Relaxed point defects in BTe3Mo (P-3m1)

Each is one defect in a periodic cell, named by the atoms that it adds and removes. Nearby atoms may have rearranged, and its site needn't be the most stable one. Unless it was free, the lattice is the bulk crystal's, which may come from another functional.

One interstitial Mo atom (B18Mo19Te54, charge +1, atomic moments summing to 0.7 μB), loosely relaxed in r2SCAN+rVV10:
91
Lattice="10.6694 0 0 5.3347 9.24 0 0 0 21.6869" pbc="T T T"
Mo 1.807 1.036 0.361
B 3.696 0.165 0.606
B 1.984 3.107 0.613
B 7.083 0.02 0.776
B 5.398 3.117 0.78
B 3.556 6.126 0.779
B 10.667 6.157 0.763
B 8.952 3.079 0.884
B 7.142 6.216 0.886
B 15.907 9.185 0.985
Te 12.438 5.048 1.735
Te 10.592 8.247 1.731
Te 7.134 2.065 1.827
Te 5.355 5.146 1.826
Te 14.087 8.136 1.834
Te 8.921 5.153 1.873
Te 3.744 2.159 1.972
Te 10.529 1.962 2.128
Te 6.952 8.14 2.138
Te 1.766 1.017 5.574
Te 5.32 1.013 5.574
Te 8.862 1.004 5.581
Te 3.54 4.097 5.574
Te 7.095 4.095 5.569
Te 10.653 4.095 5.572
Te 5.303 7.167 5.582
Te 8.875 7.174 5.572
Te 12.421 7.169 5.565
Mo 3.537 2.038 7.359
Mo 7.089 2.04 7.36
Mo 10.646 2.034 7.353
Mo 5.314 5.113 7.362
Mo 8.867 5.116 7.355
Mo 12.424 5.117 7.359
Mo 7.087 8.197 7.353
Mo 10.647 8.196 7.359
Mo 14.193 8.19 7.363
Te 1.762 1.013 9.145
Te 5.318 1.015 9.149
Te 8.874 1.013 9.148
Te 3.54 4.094 9.149
Te 10.652 4.092 9.146
Te 5.317 7.174 9.148
Te 8.871 7.176 9.146
Te 7.098 4.095 9.151
Te 12.426 7.172 9.153
Te 3.558 2.053 12.636
Te 7.114 2.053 12.636
Te 10.669 2.052 12.638
Te 5.335 5.132 12.637
Te 8.892 5.133 12.634
Te 12.449 5.133 12.637
Te 7.113 8.211 12.638
Te 10.672 8.213 12.637
Te 14.225 8.211 12.634
Mo 1.786 1.031 14.424
Mo 5.345 1.03 14.424
Mo 8.894 1.025 14.421
Mo 3.564 4.115 14.423
Mo 7.121 4.112 14.42
Mo 10.675 4.115 14.421
Mo 5.335 7.191 14.421
Mo 8.902 7.188 14.42
Mo 12.456 7.192 14.428
Te 3.562 2.058 16.194
Te 7.122 2.058 16.208
Te 10.664 2.059 16.194
Te 5.342 5.137 16.206
Te 8.893 5.135 16.203
Te 12.45 5.134 16.207
Te 7.116 8.204 16.193
Te 10.671 8.215 16.206
Te 14.231 8.216 16.215
Te 1.806 1.042 19.393
Te 5.399 1.083 19.692
Te 3.638 4.133 19.694
Te 10.672 4.106 19.749
Te 8.892 7.184 19.748
Te 12.454 7.189 19.759
Te 8.923 1.031 19.867
Te 7.18 4.145 19.863
Te 5.356 7.208 19.866
B 3.569 0.078 20.583
B 1.854 3.05 20.587
B 5.381 3.105 20.794
B 3.547 6.142 20.794
B 10.675 6.161 20.776
B 12.429 9.239 20.791
B 8.947 3.081 20.892
B 7.142 6.208 20.895
B 15.929 9.194 20.95

One interstitial Mo atom (B18Mo19Te54, charge -1, atomic moments summing to 2.5 μB), loosely relaxed in r2SCAN+rVV10:
91
Lattice="10.6694 0 0 5.3347 9.24 0 0 0 21.6869" pbc="T T T"
B 0.006 0.008 0.835
B 3.562 0.008 0.833
B 7.117 0.008 0.835
B 1.784 3.086 0.833
B 5.339 3.086 0.832
B 8.896 3.086 0.837
B 3.562 6.166 0.835
B 7.117 6.168 0.837
B 10.676 6.168 0.836
Te 3.563 2.061 1.855
Te 7.117 2.062 1.857
Te 10.678 2.061 1.857
Te 5.341 5.14 1.857
Te 8.899 5.142 1.855
Te 12.456 5.14 1.857
Te 7.12 8.223 1.857
Te 10.676 8.223 1.857
Te 14.233 8.221 1.852
Te 5.318 7.185 5.35
Te 12.442 7.185 5.346
Te 1.786 1.032 5.409
Te 5.302 1.033 5.421
Te 8.88 1.013 5.35
Te 3.544 4.076 5.422
Te 7.12 4.112 5.362
Te 10.656 4.105 5.368
Te 8.883 7.182 5.369
Mo 10.618 2.049 7.147
Mo 7.143 2.06 7.146
Mo 5.356 5.157 7.146
Mo 7.082 8.172 7.149
Mo 3.53 2.036 7.206
Mo 8.883 5.131 7.166
Mo 12.41 5.168 7.153
Mo 10.683 8.166 7.154
Mo 14.205 8.198 7.164
Te 1.624 0.942 8.973
Te 5.48 0.948 8.967
Te 8.88 1.021 8.955
Te 7.113 4.107 8.952
Te 10.658 4.102 8.95
Te 3.556 4.276 8.967
Te 5.324 7.181 8.958
Te 8.882 7.184 8.951
Te 12.444 7.184 8.975
Mo 3.555 2.056 10.311
Te 10.692 2.042 12.699
Te 7.108 2.053 12.7
Te 5.332 5.133 12.7
Te 8.904 5.144 12.726
Te 12.466 5.142 12.696
Te 7.111 8.24 12.698
Te 10.686 8.23 12.696
Te 14.229 8.217 12.737
Te 3.56 2.057 12.891
Mo 8.9 1.072 14.505
Mo 7.105 4.104 14.497
Mo 10.714 4.091 14.496
Mo 5.377 7.176 14.506
Mo 8.899 7.242 14.496
Mo 12.421 7.175 14.51
Mo 1.713 0.991 14.559
Mo 5.422 0.987 14.551
Mo 3.563 4.208 14.55
Te 3.565 2.06 16.284
Te 7.141 2.076 16.322
Te 10.654 2.068 16.326
Te 5.368 5.148 16.322
Te 8.905 5.145 16.25
Te 12.431 5.151 16.326
Te 7.115 8.196 16.326
Te 10.676 8.194 16.327
Te 14.23 8.217 16.264
Te 1.768 1.02 19.827
Te 5.325 1.02 19.826
Te 8.881 1.019 19.83
Te 3.546 4.101 19.826
Te 7.104 4.101 19.83
Te 10.658 4.101 19.83
Te 5.324 7.181 19.83
Te 8.881 7.178 19.83
Te 12.439 7.181 19.83
B 5.326 3.075 20.847
B 12.439 3.075 20.848
B 8.883 9.234 20.848
B 8.882 3.074 20.852
B 7.103 6.155 20.852
B 10.662 6.155 20.852
B 14.218 6.154 20.851
B 12.439 9.235 20.851
B 15.997 9.235 20.851

One interstitial Mo atom (B18Mo19Te54, charge -3, atomic moments summing to 0.8 μB), loosely relaxed in r2SCAN+rVV10:
91
Lattice="10.6694 0 0 5.3347 9.24 0 0 0 21.6869" pbc="T T T"
B 0.002 0.002 0.846
B 3.558 0.004 0.842
B 7.114 0.003 0.842
B 1.781 3.082 0.842
B 5.334 3.081 0.84
B 8.893 3.08 0.848
B 3.558 6.161 0.843
B 7.113 6.163 0.848
B 10.674 6.164 0.844
Te 3.558 2.056 1.87
Te 7.111 2.054 1.872
Te 10.673 2.055 1.875
Te 5.334 5.133 1.873
Te 8.896 5.136 1.868
Te 12.451 5.135 1.873
Te 7.116 8.217 1.875
Te 10.672 8.218 1.872
Te 14.226 8.215 1.869
Te 7.149 4.126 5.316
Te 1.803 1.042 5.447
Te 5.288 1.046 5.449
Te 8.87 1.018 5.353
Te 3.548 4.065 5.443
Te 10.665 4.116 5.365
Te 5.32 7.184 5.357
Te 8.9 7.18 5.357
Te 12.427 7.185 5.372
Mo 7.137 2.131 7.126
Mo 10.592 2.079 7.138
Mo 5.415 5.117 7.121
Mo 7.115 8.134 7.135
Mo 8.881 5.135 7.161
Mo 12.399 5.151 7.161
Mo 10.644 8.164 7.163
Mo 14.194 8.203 7.163
Mo 3.539 2.049 7.27
Te 8.854 1.037 8.934
Te 5.331 7.158 8.926
Te 1.541 0.898 9.007
Te 5.475 0.996 9.028
Te 7.124 4.118 8.975
Te 10.655 4.107 8.961
Te 3.591 4.261 8.996
Te 8.879 7.175 8.973
Te 12.433 7.187 8.967
Mo 3.482 2.03 10.263
Te 7.125 2.06 12.697
Te 10.699 2.05 12.686
Te 5.346 5.142 12.696
Te 12.458 5.149 12.668
Te 8.923 5.156 12.691
Te 7.123 8.245 12.692
Te 10.69 8.219 12.672
Te 14.231 8.217 12.72
Te 3.584 2.069 12.871
Mo 5.457 0.943 14.531
Mo 1.711 0.995 14.54
Mo 8.915 1.064 14.492
Mo 7.155 4.131 14.478
Mo 10.706 4.112 14.481
Mo 3.539 4.259 14.531
Mo 5.377 7.193 14.493
Mo 8.913 7.223 14.483
Mo 12.42 7.172 14.496
Te 3.589 2.075 16.24
Te 14.231 8.217 16.246
Te 7.15 2.086 16.288
Te 10.663 2.075 16.304
Te 5.382 5.15 16.286
Te 8.918 5.153 16.25
Te 12.424 5.159 16.316
Te 7.126 8.203 16.301
Te 10.682 8.186 16.316
Te 1.765 1.016 19.833
Te 5.321 1.016 19.829
Te 8.878 1.015 19.834
Te 3.543 4.097 19.829
Te 7.102 4.097 19.836
Te 10.653 4.097 19.835
Te 5.321 7.177 19.834
Te 8.877 7.174 19.835
Te 12.436 7.177 19.831
B 5.321 3.069 20.857
B 8.878 3.069 20.864
B 12.435 3.07 20.859
B 14.213 6.149 20.86
B 7.099 6.15 20.864
B 10.659 6.151 20.861
B 8.879 9.23 20.859
B 12.434 9.23 20.859
B 15.992 9.23 20.863

One interstitial B atom (B19Mo18Te54, charge +1), loosely relaxed in r2SCAN+rVV10:
91
Lattice="10.6694 0 0 5.3347 9.24 0 0 0 21.6869" pbc="T T T"
B 0.005 0.006 0.838
B 3.561 0.002 0.844
B 7.117 0.001 0.842
B 1.784 3.083 0.841
B 5.338 3.077 0.849
B 8.895 3.083 0.841
B 3.564 6.164 0.837
B 7.115 6.165 0.837
B 10.675 6.163 0.839
Te 3.557 2.053 1.872
Te 7.122 2.053 1.868
Te 10.675 2.06 1.862
Te 5.342 5.134 1.86
Te 8.894 5.14 1.857
Te 12.458 5.14 1.858
Te 7.116 8.218 1.863
Te 10.675 8.215 1.866
Te 14.235 8.218 1.86
Te 10.67 4.25 5.406
Te 5.326 1.004 5.522
Te 7.141 4.059 5.549
Te 5.326 7.035 5.451
Te 8.869 7.191 5.541
Te 12.461 7.202 5.526
Te 1.708 1.023 5.581
Te 8.946 1.023 5.583
Te 3.52 4.055 5.553
B 10.679 0.351 7.347
Mo 3.547 1.997 7.325
Mo 7.101 2.003 7.324
Mo 10.662 2.417 7.325
Mo 5.325 5.082 7.326
Mo 8.933 5.13 7.322
Mo 12.399 5.152 7.323
Mo 6.978 8.065 7.329
Mo 14.326 8.064 7.334
Mo 10.673 8.223 7.323
Te 1.714 1.029 9.073
Te 5.33 1.008 9.131
Te 8.946 1.029 9.073
Te 3.526 4.061 9.099
Te 7.139 4.061 9.1
Te 8.873 7.197 9.112
Te 12.464 7.204 9.125
Te 10.674 4.257 9.232
Te 5.331 7.023 9.211
Te 3.556 2.053 12.591
Te 7.125 2.051 12.591
Te 10.673 2.058 12.596
Te 5.34 5.125 12.602
Te 8.889 5.138 12.604
Te 12.461 5.138 12.603
Te 7.115 8.216 12.595
Te 10.674 8.212 12.596
Te 14.233 8.217 12.596
Mo 1.788 1.034 14.381
Mo 5.345 1.033 14.376
Mo 8.903 1.033 14.382
Mo 3.567 4.108 14.383
Mo 7.122 4.107 14.383
Mo 10.68 4.116 14.38
Mo 5.345 7.19 14.38
Mo 8.899 7.195 14.382
Mo 12.459 7.195 14.382
Te 3.563 2.053 16.168
Te 7.119 2.052 16.17
Te 10.675 2.059 16.168
Te 5.341 5.133 16.169
Te 8.896 5.137 16.169
Te 12.456 5.136 16.169
Te 7.118 8.217 16.169
Te 10.676 8.219 16.169
Te 14.235 8.217 16.168
Te 1.77 1.017 19.831
Te 5.325 1.016 19.835
Te 8.88 1.018 19.831
Te 3.549 4.095 19.833
Te 7.1 4.096 19.834
Te 10.66 4.096 19.832
Te 5.325 7.179 19.827
Te 8.882 7.177 19.831
Te 12.439 7.177 19.831
B 5.326 3.068 20.861
B 8.882 3.072 20.853
B 12.441 3.071 20.854
B 7.103 6.153 20.85
B 10.662 6.152 20.852
B 14.22 6.152 20.85
B 8.882 9.231 20.857
B 12.44 9.23 20.855
B 15.996 9.233 20.851

One interstitial B atom (B19Mo18Te54, charge +3), loosely relaxed in r2SCAN+rVV10:
91
Lattice="10.6694 0 0 5.3347 9.24 0 0 0 21.6869" pbc="T T T"
B 0.011 0.009 0.847
B 3.567 0.01 0.849
B 7.123 0.009 0.849
B 1.79 3.088 0.849
B 3.568 6.168 0.848
B 5.344 3.088 0.851
B 8.902 3.087 0.854
B 7.122 6.169 0.854
B 10.681 6.169 0.853
Te 3.567 2.062 1.87
Te 7.122 2.06 1.873
Te 10.682 2.059 1.871
Te 5.343 5.142 1.873
Te 8.902 5.142 1.872
Te 12.461 5.141 1.87
Te 7.122 8.225 1.872
Te 10.68 8.225 1.871
Te 14.237 8.222 1.868
Te 7.097 4.1 5.542
Te 10.667 4.104 5.541
Te 8.886 7.187 5.538
Te 5.283 1.045 5.616
Te 8.882 1.044 5.578
Te 1.821 1.053 5.61
Te 3.545 4.059 5.616
Te 5.346 7.171 5.575
Te 12.412 7.169 5.572
Mo 14.208 8.201 7.348
Mo 7.076 2.088 7.379
Mo 10.687 2.089 7.375
Mo 5.347 5.086 7.379
Mo 8.878 5.127 7.363
Mo 12.406 5.086 7.38
Mo 7.154 8.21 7.374
Mo 10.605 8.204 7.379
Mo 3.548 2.05 7.486
Te 8.887 1.03 9.121
Te 5.335 7.183 9.124
Te 12.429 7.18 9.14
Te 7.128 4.117 9.182
Te 10.636 4.117 9.185
Te 8.882 7.156 9.187
Te 1.68 0.969 9.259
Te 5.426 0.96 9.277
Te 3.544 4.227 9.28
B 3.556 2.058 9.969
Te 3.561 2.06 12.46
Te 7.143 2.073 12.511
Te 10.644 2.073 12.509
Te 8.892 5.135 12.549
Te 5.364 5.156 12.51
Te 12.421 5.162 12.495
Te 7.115 8.184 12.507
Te 10.678 8.18 12.496
Te 14.23 8.221 12.518
Mo 1.76 1.019 14.244
Mo 5.366 1.012 14.244
Mo 3.556 4.15 14.244
Mo 8.899 1.043 14.3
Mo 7.105 4.109 14.319
Mo 10.695 4.112 14.313
Mo 5.347 7.194 14.301
Mo 8.904 7.213 14.312
Mo 12.451 7.194 14.302
Te 3.558 2.059 16.003
Te 7.098 2.044 16.096
Te 10.687 2.048 16.095
Te 5.316 5.133 16.097
Te 8.895 5.139 16.109
Te 12.471 5.139 16.104
Te 7.113 8.235 16.095
Te 10.682 8.234 16.103
Te 14.228 8.22 16.1
Te 1.772 1.02 19.835
Te 5.325 1.022 19.837
Te 8.882 1.022 19.836
Te 3.549 4.098 19.837
Te 7.106 4.1 19.839
Te 10.661 4.101 19.838
Te 5.328 7.179 19.836
Te 8.884 7.18 19.839
Te 12.44 7.18 19.837
B 5.328 3.075 20.86
B 8.884 3.073 20.862
B 12.439 3.073 20.858
B 7.105 6.154 20.862
B 10.662 6.154 20.861
B 14.219 6.153 20.857
B 8.883 9.233 20.859
B 12.439 9.234 20.857
B 15.996 9.234 20.856

One interstitial B atom (B19Mo18Te54, charge -1), loosely relaxed in r2SCAN+rVV10:
91
Lattice="10.6694 0 0 5.3347 9.24 0 0 0 21.6869" pbc="T T T"
B 0.004 0.003 0.842
B 3.559 0.004 0.846
B 7.117 0.004 0.845
B 1.782 3.082 0.845
B 8.894 3.081 0.845
B 3.561 6.163 0.845
B 7.115 6.163 0.845
B 10.672 6.163 0.846
B 5.338 3.083 0.853
Te 3.559 2.056 1.879
Te 7.119 2.056 1.879
Te 10.674 2.055 1.873
Te 5.339 5.139 1.879
Te 8.893 5.135 1.871
Te 12.453 5.136 1.87
Te 7.116 8.217 1.873
Te 10.673 8.218 1.871
Te 14.232 8.218 1.872
Te 7.118 4.111 5.549
Te 10.667 4.163 5.479
Te 8.938 7.158 5.474
Te 12.405 7.163 5.463
Te 1.775 1.028 5.574
Te 5.332 1.011 5.563
Te 8.888 1.033 5.582
Te 3.542 4.112 5.56
Te 5.333 7.179 5.582
Mo 3.548 2.047 7.33
Mo 7.102 2.057 7.333
Mo 10.665 2.239 7.33
Mo 5.331 5.117 7.331
Mo 8.922 5.155 7.325
Mo 12.399 5.171 7.325
Mo 7.27 8.117 7.328
Mo 10.673 8.148 7.328
Mo 14.049 8.111 7.33
B 15.986 9.231 7.335
Te 1.773 1.028 9.083
Te 5.33 1.007 9.1
Te 8.887 1.033 9.076
Te 3.534 4.114 9.1
Te 7.122 4.113 9.114
Te 5.336 7.181 9.079
Te 10.666 4.164 9.172
Te 8.938 7.159 9.182
Te 12.407 7.166 9.193
Te 3.56 2.057 12.577
Te 7.117 2.056 12.575
Te 10.676 2.058 12.583
Te 5.339 5.137 12.576
Te 8.895 5.137 12.587
Te 12.455 5.137 12.59
Te 7.118 8.218 12.581
Te 10.676 8.22 12.587
Te 14.234 8.219 12.582
Mo 1.79 1.036 14.372
Mo 5.345 1.038 14.373
Mo 8.901 1.038 14.374
Mo 3.569 4.113 14.373
Mo 7.122 4.114 14.373
Mo 10.68 4.115 14.377
Mo 5.347 7.194 14.373
Mo 8.901 7.196 14.376
Mo 12.461 7.197 14.376
Te 3.565 2.06 16.159
Te 7.121 2.06 16.161
Te 10.678 2.06 16.16
Te 5.343 5.14 16.159
Te 8.899 5.14 16.161
Te 12.458 5.14 16.16
Te 7.122 8.221 16.16
Te 10.679 8.222 16.162
Te 14.236 8.221 16.161
Te 1.768 1.018 19.83
Te 5.324 1.02 19.835
Te 8.881 1.018 19.829
Te 3.548 4.097 19.835
Te 7.102 4.098 19.834
Te 10.659 4.098 19.833
Te 5.325 7.178 19.83
Te 8.881 7.178 19.833
Te 12.438 7.178 19.833
B 5.326 3.072 20.866
B 8.882 3.07 20.859
B 12.439 3.071 20.859
B 7.103 6.153 20.859
B 10.66 6.152 20.859
B 14.218 6.153 20.859
B 8.881 9.233 20.859
B 12.44 9.233 20.859
B 15.995 9.232 20.855

One interstitial B atom (B19Mo18Te54, charge -3), loosely relaxed in r2SCAN+rVV10:
91
Lattice="10.6694 0 0 5.3347 9.24 0 0 0 21.6869" pbc="T T T"
B 2.727 0.493 0.276
B 5.318 3.076 0.95
B 8.872 3.13 1.027
B 7.107 6.209 0.957
B 10.681 6.233 1.044
B 14.213 6.197 1.038
B 12.437 9.233 1.049
B 12.412 3.207 1.147
B 10.557 0.032 1.159
Te 3.531 1.979 1.845
Te 7.133 8.314 1.855
Te 7.091 2.082 2.01
Te 5.337 5.141 1.98
Te 8.874 5.203 2.01
Te 10.616 2.124 2.144
Te 12.434 5.205 2.099
Te 14.176 8.23 2.114
Te 10.673 8.252 2.072
Te 1.776 1.011 5.482
Te 5.332 1.004 5.484
Te 8.886 1.003 5.496
Te 3.554 4.08 5.487
Te 7.115 4.088 5.489
Te 10.671 4.098 5.499
Te 5.341 7.172 5.484
Te 8.89 7.18 5.482
Te 12.442 7.17 5.477
Mo 3.553 2.025 7.285
Mo 7.104 2.032 7.283
Mo 10.666 2.03 7.279
Mo 5.334 5.111 7.275
Mo 8.883 5.12 7.282
Mo 12.45 5.122 7.288
Mo 7.109 8.199 7.285
Mo 10.673 8.191 7.281
Mo 14.22 8.185 7.284
Te 1.776 1.011 9.069
Te 5.335 1.007 9.071
Te 8.893 1.008 9.064
Te 3.561 4.087 9.064
Te 7.113 4.09 9.064
Te 10.671 4.09 9.062
Te 5.338 7.166 9.066
Te 8.891 7.173 9.068
Te 12.45 7.172 9.081
Te 3.602 2.016 12.496
Te 7.17 2.021 12.491
Te 10.724 2.01 12.508
Te 5.387 5.096 12.476
Te 8.938 5.089 12.494
Te 12.48 5.1 12.49
Te 7.157 8.179 12.491
Te 10.708 8.173 12.493
Te 14.26 8.178 12.497
Mo 1.836 0.986 14.297
Mo 5.403 0.995 14.268
Mo 8.943 0.997 14.284
Mo 3.613 4.097 14.256
Mo 7.157 4.076 14.285
Mo 10.713 4.07 14.286
Mo 5.381 7.14 14.261
Mo 8.932 7.142 14.273
Mo 12.489 7.152 14.278
Te 3.641 2.043 16.043
Te 7.165 2.019 16.085
Te 10.712 2.016 16.086
Te 5.373 5.101 16.081
Te 8.938 5.092 16.083
Te 12.497 5.095 16.077
Te 7.155 8.139 16.06
Te 10.708 8.179 16.079
Te 14.269 8.17 16.074
Te 2.128 0.853 18.773
Te 5.444 1.02 19.917
Te 8.934 7.121 19.917
Te 7.092 4.133 19.969
Te 10.675 4.076 20.042
Te 12.463 7.187 20.03
Te 8.921 1.053 20.054
Te 3.479 4.048 20.061
Te 5.343 7.323 20.062
B 3.497 0.056 20.557
B 1.461 1.201 20.998
B 5.332 3.072 20.962
B 8.859 3.118 21.033
B 3.571 6.166 21.049
B 7.106 6.186 20.968
B 7.148 0.013 21.056
B 10.682 6.159 21.053
B 10.725 0.239 21.188
B 12.31 2.927 21.19

One interstitial B atom (B19Mo18Te54, charge -2, atomic moments summing to 0.6 μB), loosely relaxed in r2SCAN+rVV10:
91
Lattice="10.6694 0 0 5.3347 9.24 0 0 0 21.6869" pbc="T T T"
B 2.744 0.486 0.37
B 7.075 0.003 1.045
B 5.305 3.092 0.97
B 8.854 3.133 1.038
B 7.092 6.211 0.97
B 10.662 6.231 1.047
B 14.192 6.203 1.05
B 10.535 0.034 1.171
B 12.396 3.208 1.174
Te 3.522 1.998 1.893
Te 7.1 8.316 1.896
Te 7.073 2.085 2.022
Te 5.32 5.156 2.001
Te 8.86 5.203 2.022
Te 10.628 8.262 2.035
Te 12.415 5.213 2.114
Te 14.143 8.236 2.118
Te 10.596 2.127 2.155
Te 1.779 1.008 5.494
Te 5.336 1.002 5.491
Te 8.889 1.002 5.501
Te 3.558 4.08 5.49
Te 7.118 4.086 5.496
Te 10.672 4.093 5.502
Te 5.344 7.171 5.491
Te 8.895 7.172 5.492
Te 12.446 7.168 5.499
Mo 3.557 2.027 7.289
Mo 7.108 2.028 7.288
Mo 10.669 2.03 7.287
Mo 5.336 5.11 7.28
Mo 8.89 5.115 7.289
Mo 12.451 5.11 7.291
Mo 7.114 8.193 7.29
Mo 10.669 8.19 7.291
Mo 14.227 8.184 7.29
Te 1.781 1.008 9.073
Te 5.338 1.006 9.076
Te 8.895 1.005 9.072
Te 3.565 4.086 9.07
Te 7.116 4.087 9.069
Te 10.674 4.087 9.073
Te 5.341 7.163 9.071
Te 8.894 7.168 9.076
Te 12.453 7.165 9.075
Te 3.625 2.016 12.474
Te 7.191 2.022 12.47
Te 10.744 2.007 12.486
Te 5.406 5.095 12.46
Te 8.958 5.083 12.468
Te 12.504 5.098 12.472
Te 7.179 8.174 12.472
Te 10.736 8.17 12.467
Te 14.279 8.174 12.475
Mo 5.427 0.99 14.244
Mo 3.633 4.093 14.242
Mo 5.395 7.142 14.245
Mo 8.966 7.132 14.245
Mo 1.859 0.987 14.272
Mo 8.962 0.99 14.263
Mo 7.181 4.075 14.266
Mo 10.736 4.07 14.263
Mo 12.511 7.15 14.265
Te 3.67 2.039 16.013
Te 7.183 8.127 16.02
Te 7.185 2.016 16.063
Te 10.73 2.016 16.055
Te 5.395 5.101 16.062
Te 8.962 5.09 16.062
Te 12.516 5.092 16.062
Te 10.73 8.177 16.058
Te 14.289 8.171 16.062
Te 2.062 0.863 18.757
Te 5.393 1.048 19.932
Te 8.901 7.135 19.937
Te 7.081 4.132 19.984
Te 12.441 7.192 20.029
Te 8.921 1.054 20.067
Te 3.467 4.059 20.074
Te 10.669 4.062 20.061
Te 5.324 7.311 20.068
B 3.383 0.118 20.53
B 1.496 1.174 20.922
B 5.314 3.09 20.982
B 8.848 3.115 21.045
B 7.086 6.187 20.982
B 7.122 0.019 21.053
B 10.666 6.163 21.06
B 14.214 6.174 21.062
B 10.749 0.204 21.207
B 1.686 2.905 21.218

One interstitial Te atom (B18Mo18Te55, charge +2), relaxed in r2SCAN+rVV10:
91
Lattice="10.6694 0 0 5.3347 9.24 0 0 0 21.6869" pbc="T T T"
B 0.006 0.006 0.842
B 3.559 0.006 0.846
B 7.12 0.005 0.846
B 1.783 3.083 0.846
B 8.896 3.083 0.846
B 3.563 6.167 0.846
B 7.116 6.166 0.846
B 10.675 6.165 0.838
B 5.339 3.084 0.858
Te 3.559 2.056 1.872
Te 7.12 2.057 1.871
Te 10.676 2.058 1.865
Te 5.34 5.141 1.872
Te 8.897 5.139 1.856
Te 12.454 5.139 1.857
Te 7.117 8.22 1.865
Te 10.675 8.22 1.858
Te 14.235 8.221 1.865
Te 10.661 4.232 5.403
Te 8.989 7.118 5.396
Te 12.36 7.132 5.359
Te 1.918 1.115 5.486
Te 8.749 1.148 5.483
Te 3.521 4.129 5.542
Te 7.134 4.119 5.509
Te 5.363 7.001 5.483
Te 5.336 0.979 5.553
Mo 3.607 2.085 7.326
Mo 7.044 2.108 7.326
Mo 10.676 2.457 7.326
Mo 5.345 5.038 7.325
Mo 8.932 5.162 7.324
Mo 12.362 5.21 7.322
Mo 7.47 8.017 7.326
Mo 13.84 7.992 7.322
Mo 10.689 8.082 7.322
Te 15.977 9.221 7.361
Te 5.337 0.975 9.095
Te 3.518 4.132 9.105
Te 7.135 4.12 9.144
Te 1.933 1.126 9.183
Te 8.737 1.164 9.187
Te 10.663 4.238 9.244
Te 5.369 6.982 9.185
Te 8.994 7.118 9.251
Te 12.357 7.132 9.283
Te 3.559 2.055 12.584
Te 7.113 2.054 12.585
Te 10.672 2.057 12.587
Te 5.335 5.135 12.585
Te 8.892 5.135 12.598
Te 12.45 5.134 12.597
Te 7.116 8.216 12.586
Te 10.671 8.216 12.595
Te 14.229 8.216 12.584
Mo 1.786 1.034 14.368
Mo 5.339 1.035 14.369
Mo 8.898 1.033 14.367
Mo 3.564 4.11 14.369
Mo 7.116 4.111 14.369
Mo 10.675 4.111 14.374
Mo 5.342 7.193 14.367
Mo 8.896 7.194 14.374
Mo 12.457 7.195 14.372
Te 3.559 2.056 16.163
Te 7.115 2.054 16.161
Te 10.672 2.053 16.163
Te 5.336 5.136 16.161
Te 8.89 5.134 16.165
Te 12.452 5.136 16.164
Te 7.113 8.217 16.162
Te 10.673 8.217 16.164
Te 14.231 8.217 16.162
Te 1.77 1.02 19.834
Te 5.326 1.022 19.841
Te 8.882 1.02 19.833
Te 3.55 4.099 19.841
Te 7.102 4.099 19.841
Te 10.66 4.098 19.836
Te 5.326 7.18 19.833
Te 8.881 7.181 19.836
Te 12.441 7.18 19.836
B 5.327 3.074 20.867
B 8.883 3.071 20.857
B 12.441 3.072 20.857
B 7.102 6.155 20.857
B 10.662 6.154 20.851
B 14.221 6.155 20.857
B 8.882 9.236 20.857
B 12.442 9.235 20.857
B 15.997 9.235 20.854

One interstitial Te atom (B18Mo18Te55, charge -2), relaxed in r2SCAN+rVV10:
91
Lattice="10.6694 0 0 5.3347 9.24 0 0 0 21.6869" pbc="T T T"
B 0.007 0.005 0.831
B 3.564 0.005 0.831
B 7.119 0.004 0.83
B 1.786 3.086 0.83
B 5.342 3.085 0.842
B 8.899 3.086 0.83
B 3.562 6.165 0.829
B 7.121 6.165 0.83
B 10.676 6.165 0.816
Te 10.678 2.062 1.848
Te 8.905 5.142 1.843
Te 12.451 5.142 1.844
Te 7.123 8.218 1.848
Te 10.678 8.213 1.844
Te 14.232 8.218 1.848
Te 3.563 2.058 1.854
Te 7.123 2.058 1.853
Te 5.343 5.142 1.853
Te 5.337 0.997 5.14
Te 3.531 4.126 5.14
Te 7.154 4.131 5.135
Te 1.775 1.025 5.175
Te 8.898 1.024 5.179
Te 10.672 4.12 5.211
Te 5.336 7.193 5.181
Te 8.907 7.182 5.214
Te 12.425 7.174 5.222
Mo 3.595 2.077 6.882
Mo 7.076 2.088 6.878
Mo 5.344 5.082 6.878
Mo 10.668 2.058 6.957
Mo 8.893 5.131 6.996
Mo 12.444 5.121 6.999
Mo 7.118 8.209 6.958
Mo 10.66 8.217 7
Mo 14.211 8.204 6.961
Te 1.85 1.07 8.691
Te 5.343 1.068 8.736
Te 8.83 1.069 8.697
Te 3.593 4.096 8.736
Te 7.093 4.097 8.736
Te 5.339 7.116 8.699
Te 10.671 4.087 8.792
Te 8.876 7.198 8.792
Te 12.462 7.195 8.79
Te 5.335 9.238 10.84
Te 3.542 2.042 12.893
Te 7.128 2.039 12.894
Te 8.911 5.141 12.948
Te 12.41 5.141 12.949
Te 5.332 5.152 12.892
Te 10.661 8.17 12.948
Te 10.666 2.12 12.985
Te 7.173 8.17 12.989
Te 14.155 8.168 12.994
Mo 1.793 1.034 14.725
Mo 5.344 1.02 14.684
Mo 8.887 1.029 14.727
Mo 3.559 4.116 14.685
Mo 7.111 4.107 14.689
Mo 5.335 7.18 14.729
Mo 10.659 4.155 14.806
Mo 8.928 7.15 14.807
Mo 12.409 7.16 14.803
Te 10.667 2.045 16.504
Te 3.58 2.063 16.462
Te 7.097 2.055 16.471
Te 5.331 5.116 16.473
Te 12.474 5.111 16.545
Te 7.106 8.214 16.506
Te 10.667 8.241 16.545
Te 14.228 8.214 16.508
Te 8.849 5.106 16.551
Te 1.771 1.018 19.835
Te 5.325 1.022 19.84
Te 8.88 1.018 19.835
Te 3.552 4.094 19.84
Te 7.099 4.094 19.84
Te 10.661 4.095 19.83
Te 5.326 7.174 19.835
Te 8.88 7.179 19.83
Te 12.441 7.178 19.829
B 10.662 6.151 20.84
B 5.327 3.071 20.867
B 8.883 3.071 20.854
B 12.441 3.071 20.854
B 7.105 6.15 20.853
B 14.217 6.15 20.853
B 8.884 9.232 20.854
B 12.439 9.231 20.853
B 15.996 9.231 20.852
